Relaxed structures: Fm-3m ScSb(100) on Imma Zn2SnO4(010) [spinel (110)]

6 cells of ScSb(100) on 2 of Zn2SnO4(010), with [001] along [100]; the film is strained by +1.9% and −1.7% in the plane and +0.2% along its normal. The learned potential PET-MAD placed the film on the substrate, for up to three pairs of terminations. DFT then relaxed up to 6 Å on each side of the interface, with the rest of the substrate held and the rest of the film rigid, and the same atoms of each slab alone.

The interface (128 O, 24 Sb, 24 Sc, 32 Sn and 64 Zn atoms), relaxed in r2SCAN+rVV10:
272
Lattice="5.9844 0 0 0 17.3192 0 0 0 48" pbc="T T F"
O 1.538 4.571 6.508
O 4.448 4.571 6.507
O 1.453 8.418 6.507
O 4.529 8.416 6.508
O 1.538 13.231 6.508
O 4.448 13.231 6.507
O 1.453 17.077 6.507
O 4.529 17.076 6.508
Zn 1.496 6.496 6.745
Zn 4.489 6.494 6.743
Zn 1.496 15.155 6.745
Zn 4.489 15.153 6.743
Zn 2.992 0.754 6.938
Zn 0.001 3.574 6.938
Zn 2.992 9.413 6.938
Zn 0.001 12.234 6.938
Sn 0 0.033 7.898
Sn 2.994 4.294 7.898
Sn 0 8.693 7.898
Sn 2.994 12.953 7.898
O 5.983 2.065 8.084
O 2.991 2.263 8.085
O 2.993 6.356 8.057
O 0.001 6.633 8.057
O 5.983 10.725 8.084
O 2.991 10.922 8.085
O 2.993 15.015 8.057
O 0.001 15.292 8.057
O 1.391 0.06 9.545
O 4.593 0.06 9.544
O 1.601 4.268 9.545
O 4.385 4.269 9.546
O 1.391 8.72 9.545
O 4.593 8.72 9.544
O 1.601 12.928 9.545
O 4.385 12.928 9.546
Zn 1.496 2.165 9.598
Zn 4.488 2.165 9.599
Zn 0 5.482 9.632
Zn 2.993 7.506 9.631
Zn 1.496 10.824 9.598
Zn 4.488 10.824 9.599
Zn 0 14.142 9.632
Zn 2.993 16.165 9.631
O 5.983 2.042 11.024
O 2.991 2.287 11.025
O 5.983 10.702 11.024
O 2.991 10.947 11.025
Sn 0 0 11.104
Sn 2.992 4.33 11.104
Sn 0 8.66 11.104
Sn 2.992 12.989 11.104
O 2.992 6.368 11.21
O 0 6.622 11.21
O 2.992 15.027 11.21
O 0 15.281 11.21
Zn 2.992 1.222 12.663
Zn 0 3.108 12.663
O 1.593 4.335 12.663
O 4.391 4.335 12.663
Zn 1.496 6.495 12.663
Zn 4.488 6.495 12.663
O 1.399 8.654 12.663
O 4.585 8.654 12.663
Zn 2.992 9.882 12.663
Zn 0 11.768 12.663
O 1.593 12.995 12.663
O 4.391 12.995 12.663
Zn 1.496 15.154 12.663
Zn 4.488 15.154 12.663
O 1.399 17.314 12.663
O 4.585 17.314 12.663
O 2.992 6.368 14.117
O 0 6.622 14.117
O 2.992 15.027 14.117
O 0 15.281 14.117
Sn 0 0 14.222
Sn 2.992 4.33 14.222
Sn 0 8.66 14.222
Sn 2.992 12.989 14.222
O 0 2.038 14.328
O 2.992 2.292 14.328
O 0 10.698 14.328
O 2.992 10.951 14.328
O 1.399 0.006 15.781
O 4.585 0.006 15.781
Zn 1.496 2.165 15.781
Zn 4.488 2.165 15.781
O 1.593 4.324 15.781
O 4.391 4.324 15.781
Zn 0 5.552 15.781
Zn 2.992 7.438 15.781
O 1.399 8.665 15.781
O 4.585 8.665 15.781
Zn 1.496 10.825 15.781
Zn 4.488 10.825 15.781
O 1.593 12.984 15.781
O 4.391 12.984 15.781
Zn 0 14.211 15.781
Zn 2.992 16.097 15.781
O 0 2.038 17.235
O 2.992 2.292 17.235
O 0 10.698 17.235
O 2.992 10.951 17.235
Sn 0 0 17.34
Sn 2.992 4.33 17.34
Sn 0 8.66 17.34
Sn 2.992 12.989 17.34
O 2.992 6.368 17.446
O 0 6.622 17.446
O 2.992 15.027 17.446
O 0 15.281 17.446
Zn 2.992 1.222 18.899
Zn 0 3.108 18.899
O 1.593 4.335 18.899
O 4.391 4.335 18.899
Zn 1.496 6.495 18.899
Zn 4.488 6.495 18.899
O 1.399 8.654 18.899
O 4.585 8.654 18.899
Zn 2.992 9.882 18.899
Zn 0 11.768 18.899
O 1.593 12.995 18.899
O 4.391 12.995 18.899
Zn 1.496 15.154 18.899
Zn 4.488 15.154 18.899
O 1.399 17.314 18.899
O 4.585 17.314 18.899
O 2.992 6.368 20.353
O 0 6.622 20.353
O 2.992 15.027 20.353
O 0 15.281 20.353
Sn 0 0 20.458
Sn 2.992 4.33 20.458
Sn 0 8.66 20.458
Sn 2.992 12.989 20.458
O 0 2.038 20.564
O 2.992 2.292 20.564
O 0 10.698 20.564
O 2.992 10.951 20.564
O 1.399 0.006 22.017
O 4.585 0.006 22.017
Zn 1.496 2.165 22.017
Zn 4.488 2.165 22.017
O 1.593 4.324 22.017
O 4.391 4.324 22.017
Zn 0 5.552 22.017
Zn 2.992 7.438 22.017
O 1.399 8.665 22.017
O 4.585 8.665 22.017
Zn 1.496 10.825 22.017
Zn 4.488 10.825 22.017
O 1.593 12.984 22.017
O 4.391 12.984 22.017
Zn 0 14.211 22.017
Zn 2.992 16.097 22.017
O 0 2.038 23.471
O 2.992 2.292 23.471
O 0 10.698 23.471
O 2.992 10.951 23.471
Sn 0 0 23.576
Sn 2.992 4.33 23.576
Sn 0 8.66 23.576
Sn 2.992 12.989 23.576
O 2.992 6.368 23.682
O 0 6.622 23.682
O 2.992 15.027 23.682
O 0 15.281 23.682
O 1.381 0.004 25.132
O 4.6 0.005 25.136
Zn 2.992 1.171 25.076
Zn 0.016 3.104 25.122
O 4.416 4.349 25.112
O 1.599 4.351 25.129
Zn 1.5 6.501 25.108
Zn 4.489 6.503 25.091
O 4.582 8.652 25.139
Zn 2.981 9.89 25.117
Zn 1.482 15.132 25.132
Zn 4.512 15.112 25.115
O 1.379 8.651 25.159
Zn 5.98 11.746 25.172
O 1.59 12.965 25.154
O 4.383 12.953 25.158
O 5.981 6.587 26.533
O 3.001 14.962 26.501
Sn 3.026 4.333 26.647
O 3.013 6.363 26.57
O 5.973 15.298 26.579
Sn 5.983 0.026 26.731
O 3.013 2.314 26.691
Sn 5.954 8.629 26.702
Sn 2.979 12.925 26.746
O 2.973 10.891 26.779
O 0.023 2.137 26.864
O 5.959 10.662 26.922
Zn 3.175 16.29 27.849
Zn 0.019 5.38 28.039
O 1.528 0.1 28.063
Zn 1.578 2.153 28.097
O 4.62 0.183 28.189
Zn 4.379 2.096 28.196
O 1.689 4.369 28.231
Zn 2.944 7.492 28.155
Zn 5.957 14.145 28.174
O 4.383 4.246 28.253
O 1.285 8.504 28.313
O 4.6 8.524 28.278
Zn 1.457 10.696 28.314
O 1.569 12.99 28.3
O 4.338 12.989 28.327
Zn 4.471 10.726 28.358
O 2.933 10.886 29.528
O 2.854 2.38 29.653
O 2.828 15.712 29.691
Sn 3.043 4.627 29.802
O 5.834 15.322 29.764
O 5.967 6.012 29.869
Sn 5.902 8.151 29.854
Sn 2.9 12.846 29.94
O 3.011 6.772 29.988
O 5.926 10.323 29.973
Sn 1.14 16.847 30.107
Sc 4.276 15.464 30.952
O 0.388 3.178 31.135
Sc 1.942 2.098 31.379
Sc 0.106 4.997 31.59
Sc 2.999 7.45 31.87
Sc 5.965 10.641 31.906
Sb 2.986 10.268 32.543
Sb 3.195 4.671 32.581
Sb 0.051 7.837 32.629
Sb 5.877 13.437 32.631
Sc 2.914 13.016 32.931
Sb 1.942 15.766 32.902
Sb 4.145 0.686 32.963
Sb 2.67 1.498 35.417
Sb 5.798 4.318 35.421
Sb 2.857 7.215 35.407
Sc 2.885 10.097 35.523
Sc 5.663 1.395 35.553
Sc 2.795 4.373 35.628
Sc 5.84 7.205 35.634
Sb 5.872 10.091 35.562
Sc 5.835 12.978 35.569
Sc 2.839 15.9 35.619
Sb 2.849 12.99 35.73
Sb 5.789 15.864 35.693
Sb 5.844 1.418 38.478
Sb 2.852 4.305 38.478
Sb 5.844 7.191 38.478
Sb 2.852 10.078 38.478
Sb 5.844 12.965 38.478
Sb 2.852 15.851 38.478
Sc 2.853 1.417 38.571
Sc 5.845 4.303 38.571
Sc 2.853 7.19 38.571
Sc 5.845 10.076 38.571
Sc 2.853 12.963 38.571
Sc 5.845 15.85 38.571
Sc 5.844 1.423 41.304
Sc 2.852 4.309 41.304
Sc 5.844 7.196 41.304
Sc 2.852 10.082 41.304
Sc 5.844 12.969 41.304
Sc 2.852 15.855 41.304
Sb 2.854 1.421 41.604
Sb 5.846 4.307 41.604
Sb 2.854 7.194 41.604
Sb 5.846 10.08 41.604
Sb 2.854 12.967 41.604
Sb 5.846 15.853 41.604

The strained slab of Fm-3m ScSb(100) alone (24 Sb and 24 Sc atoms), relaxed in r2SCAN+rVV10:
48
Lattice="5.9844 0 0 0 17.3192 0 0 0 22.4" pbc="T T F"
Sb 0.015 1.426 6.678
Sb 3.008 4.312 6.678
Sb 0.015 7.199 6.678
Sb 3.008 10.086 6.678
Sb 0.015 12.972 6.678
Sb 3.007 15.859 6.678
Sc 3.007 1.426 6.952
Sc 0.015 4.313 6.952
Sc 3.007 7.199 6.952
Sc 0.015 10.086 6.952
Sc 3.007 12.972 6.952
Sc 0.015 15.859 6.952
Sc 0.014 1.423 9.673
Sc 3.006 4.31 9.673
Sc 0.014 7.196 9.673
Sc 3.006 10.083 9.673
Sc 0.014 12.969 9.673
Sc 3.006 15.856 9.673
Sb 3.006 1.423 9.795
Sb 0.014 4.31 9.795
Sb 3.006 7.196 9.795
Sb 0.014 10.083 9.795
Sb 3.006 12.969 9.795
Sb 0.014 15.856 9.795
Sb 0.013 1.418 12.626
Sb 3.005 4.305 12.626
Sb 0.013 7.191 12.626
Sb 3.005 10.078 12.626
Sb 0.013 12.964 12.626
Sb 3.005 15.851 12.626
Sc 3.006 1.417 12.719
Sc 0.014 4.303 12.719
Sc 3.006 7.19 12.719
Sc 0.014 10.076 12.719
Sc 3.006 12.963 12.719
Sc 0.014 15.849 12.719
Sc 0.013 1.423 15.452
Sc 3.005 4.309 15.452
Sc 0.013 7.196 15.452
Sc 3.005 10.082 15.452
Sc 0.013 12.969 15.452
Sc 3.005 15.855 15.452
Sb 3.007 1.421 15.752
Sb 0.015 4.307 15.752
Sb 3.007 7.193 15.752
Sb 0.015 10.08 15.752
Sb 3.007 12.967 15.752
Sb 0.015 15.853 15.752

The interface (128 O, 24 Sb, 24 Sc, 32 Sn and 64 Zn atoms), relaxed in r2SCAN+rVV10:
272
Lattice="5.9844 0 0 0 17.3192 0 0 0 48" pbc="T T F"
O 0.005 2.157 6.688
O 2.995 2.173 6.683
O 0.005 10.817 6.688
O 2.995 10.832 6.683
O 2.994 6.004 6.778
O 0.005 6.984 6.781
O 2.994 14.663 6.778
O 0.005 15.643 6.781
Sn 0.003 0.271 6.925
Sn 2.993 4.059 6.924
Sn 0.003 8.931 6.925
Sn 2.993 12.718 6.924
Zn 1.502 6.497 8.164
Zn 4.493 6.492 8.162
Zn 1.502 15.156 8.164
Zn 4.493 15.152 8.162
O 1.439 0.024 8.401
O 4.549 0.022 8.398
Zn 2.995 1.258 8.416
Zn 0.001 3.07 8.42
O 1.557 4.306 8.399
O 4.429 4.306 8.4
O 1.439 8.683 8.401
O 4.549 8.682 8.398
Zn 2.995 9.918 8.416
Zn 0.001 11.73 8.42
O 1.557 12.965 8.399
O 4.429 12.966 8.4
O 2.991 6.412 9.716
O 5.983 6.577 9.716
O 2.991 15.072 9.716
O 5.983 15.237 9.716
Sn 2.993 4.396 9.94
Sn 0 8.593 9.939
Sn 2.993 13.056 9.94
Sn 0 17.253 9.939
O 0 1.984 10.055
O 2.993 2.345 10.052
O 0 10.644 10.055
O 2.993 11.004 10.052
Zn 0.001 5.582 11.439
Zn 2.993 7.408 11.44
Zn 0.001 14.241 11.439
Zn 2.993 16.067 11.44
Zn 1.499 2.163 11.47
Zn 4.491 2.166 11.471
O 1.59 4.351 11.48
O 4.395 4.352 11.48
O 1.402 8.638 11.48
O 4.583 8.639 11.48
Zn 1.499 10.823 11.47
Zn 4.491 10.826 11.471
O 1.59 13.01 11.48
O 4.395 13.012 11.48
O 1.402 17.297 11.48
O 4.583 17.298 11.48
O 0 2.038 12.922
O 2.992 2.292 12.922
O 0 10.698 12.922
O 2.992 10.951 12.922
Sn 0 0 13.028
Sn 2.992 4.33 13.028
Sn 0 8.66 13.028
Sn 2.992 12.989 13.028
O 2.992 6.368 13.133
O 0 6.622 13.133
O 2.992 15.027 13.133
O 0 15.281 13.133
Zn 2.992 1.222 14.587
Zn 0 3.108 14.587
O 1.593 4.335 14.587
O 4.391 4.335 14.587
Zn 1.496 6.495 14.587
Zn 4.488 6.495 14.587
O 1.399 8.654 14.587
O 4.585 8.654 14.587
Zn 2.992 9.882 14.587
Zn 0 11.768 14.587
O 1.593 12.995 14.587
O 4.391 12.995 14.587
Zn 1.496 15.154 14.587
Zn 4.488 15.154 14.587
O 1.399 17.314 14.587
O 4.585 17.314 14.587
O 2.992 6.368 16.041
O 0 6.622 16.041
O 2.992 15.027 16.041
O 0 15.281 16.041
Sn 0 0 16.146
Sn 2.992 4.33 16.146
Sn 0 8.66 16.146
Sn 2.992 12.989 16.146
O 0 2.038 16.252
O 2.992 2.292 16.252
O 0 10.698 16.252
O 2.992 10.951 16.252
O 1.399 0.006 17.705
O 4.585 0.006 17.705
Zn 1.496 2.165 17.705
Zn 4.488 2.165 17.705
O 1.593 4.324 17.705
O 4.391 4.324 17.705
Zn 0 5.552 17.705
Zn 2.992 7.438 17.705
O 1.399 8.665 17.705
O 4.585 8.665 17.705
Zn 1.496 10.825 17.705
Zn 4.488 10.825 17.705
O 1.593 12.984 17.705
O 4.391 12.984 17.705
Zn 0 14.211 17.705
Zn 2.992 16.097 17.705
O 0 2.038 19.158
O 2.992 2.292 19.158
O 0 10.698 19.158
O 2.992 10.951 19.158
Sn 0 0 19.264
Sn 2.992 4.33 19.264
Sn 0 8.66 19.264
Sn 2.992 12.989 19.264
O 2.992 6.368 19.369
O 0 6.622 19.369
O 2.992 15.027 19.369
O 0 15.281 19.369
Zn 2.992 1.222 20.823
Zn 0 3.108 20.823
O 1.593 4.335 20.823
O 4.391 4.335 20.823
Zn 1.496 6.495 20.823
Zn 4.488 6.495 20.823
O 1.399 8.654 20.823
O 4.585 8.654 20.823
Zn 2.992 9.882 20.823
Zn 0 11.768 20.823
O 1.593 12.995 20.823
O 4.391 12.995 20.823
Zn 1.496 15.154 20.823
Zn 4.488 15.154 20.823
O 1.399 17.314 20.823
O 4.585 17.314 20.823
O 2.992 6.368 22.276
O 0 6.622 22.276
O 2.992 15.027 22.276
O 0 15.281 22.276
Sn 0 0 22.382
Sn 2.992 4.33 22.382
Sn 0 8.66 22.382
Sn 2.992 12.989 22.382
O 0 2.038 22.488
O 2.992 2.292 22.488
O 0 10.698 22.488
O 2.992 10.951 22.488
O 1.399 0.006 23.941
O 4.585 0.006 23.941
Zn 1.496 2.165 23.941
Zn 4.488 2.165 23.941
O 1.593 4.324 23.941
O 4.391 4.324 23.941
Zn 0 5.552 23.941
Zn 2.992 7.438 23.941
O 1.399 8.665 23.941
O 4.585 8.665 23.941
Zn 1.496 10.825 23.941
Zn 4.488 10.825 23.941
O 1.593 12.984 23.941
O 4.391 12.984 23.941
Zn 0 14.211 23.941
Zn 2.992 16.097 23.941
O 5.971 2.043 25.404
O 2.997 2.272 25.384
O 0.013 10.703 25.404
O 2.987 10.932 25.384
Sn 5.971 0.021 25.531
Sn 2.992 4.312 25.484
Sn 0.014 8.681 25.53
Sn 2.992 12.972 25.484
O 2.967 6.358 25.573
O 5.967 6.646 25.573
O 3.017 15.018 25.573
O 0.018 15.305 25.573
Zn 4.427 6.555 26.944
Zn 1.558 15.215 26.944
Zn 2.975 1.179 27.015
Zn 5.949 3.145 27.029
O 1.571 4.341 26.963
Zn 1.44 6.455 27.008
Zn 3.01 9.839 27.015
Zn 0.036 11.805 27.028
O 4.414 13 26.963
Zn 4.545 15.114 27.009
O 1.345 0.041 27.125
O 4.353 4.324 27.075
O 1.421 8.594 27.119
O 4.64 8.7 27.125
O 1.632 12.984 27.075
O 4.564 17.253 27.12
O 3.015 6.399 28.427
O 5.82 6.6 28.395
O 2.97 15.059 28.427
O 0.165 15.259 28.395
Sn 2.934 4.388 28.614
Sn 3.051 13.047 28.614
O 5.719 1.94 28.696
O 2.885 2.305 28.665
O 0.266 10.599 28.695
O 3.1 10.965 28.665
Sn 0.067 8.56 28.763
Sn 5.919 17.22 28.763
O 1.257 4.337 29.66
O 4.728 12.996 29.66
Zn 1.26 2.411 29.88
Zn 4.725 11.07 29.88
Zn 4.287 2.143 30.03
Zn 5.757 5.476 29.958
Zn 3.249 7.564 29.951
Zn 1.699 10.803 30.03
Zn 0.229 14.135 29.957
Zn 2.737 16.223 29.951
O 1.387 0.407 30.222
O 4.252 4.161 30.235
O 4.6 9.066 30.222
O 1.734 12.821 30.235
O 1.319 7.727 30.278
O 4.668 16.386 30.279
Sc 1.387 6.941 32.127
Sc 4.6 15.601 32.127
Sc 1.417 0.946 32.323
Sc 4.291 3.955 32.322
Sb 4.414 6.751 32.292
Sc 4.572 9.606 32.323
Sc 1.696 12.615 32.322
Sb 1.573 15.41 32.292
Sb 4.4 1.119 32.428
Sb 1.334 3.857 32.436
Sb 1.587 9.779 32.428
Sb 4.653 12.517 32.436
Sb 1.471 6.821 35.245
Sb 4.519 15.481 35.246
Sb 1.466 1.017 35.323
Sc 4.457 1.055 35.337
Sc 1.445 3.917 35.336
Sc 4.464 6.799 35.291
Sc 1.531 9.715 35.337
Sb 4.522 9.677 35.323
Sc 4.544 12.577 35.336
Sc 1.526 15.458 35.291
Sb 4.435 3.936 35.353
Sb 1.554 12.596 35.353
Sb 4.49 1.039 38.207
Sb 1.498 3.926 38.207
Sb 4.49 6.812 38.207
Sb 1.498 9.699 38.207
Sb 4.49 12.585 38.207
Sb 1.498 15.472 38.207
Sc 1.499 1.038 38.3
Sc 4.491 3.924 38.3
Sc 1.499 6.811 38.3
Sc 4.491 9.697 38.3
Sc 1.499 12.584 38.3
Sc 4.491 15.47 38.3
Sc 4.49 1.044 41.033
Sc 1.497 3.93 41.033
Sc 4.49 6.817 41.033
Sc 1.497 9.703 41.033
Sc 4.49 12.59 41.033
Sc 1.497 15.476 41.033
Sb 1.5 1.042 41.334
Sb 4.492 3.928 41.334
Sb 1.5 6.815 41.334
Sb 4.492 9.701 41.334
Sb 1.5 12.588 41.334
Sb 4.492 15.474 41.334
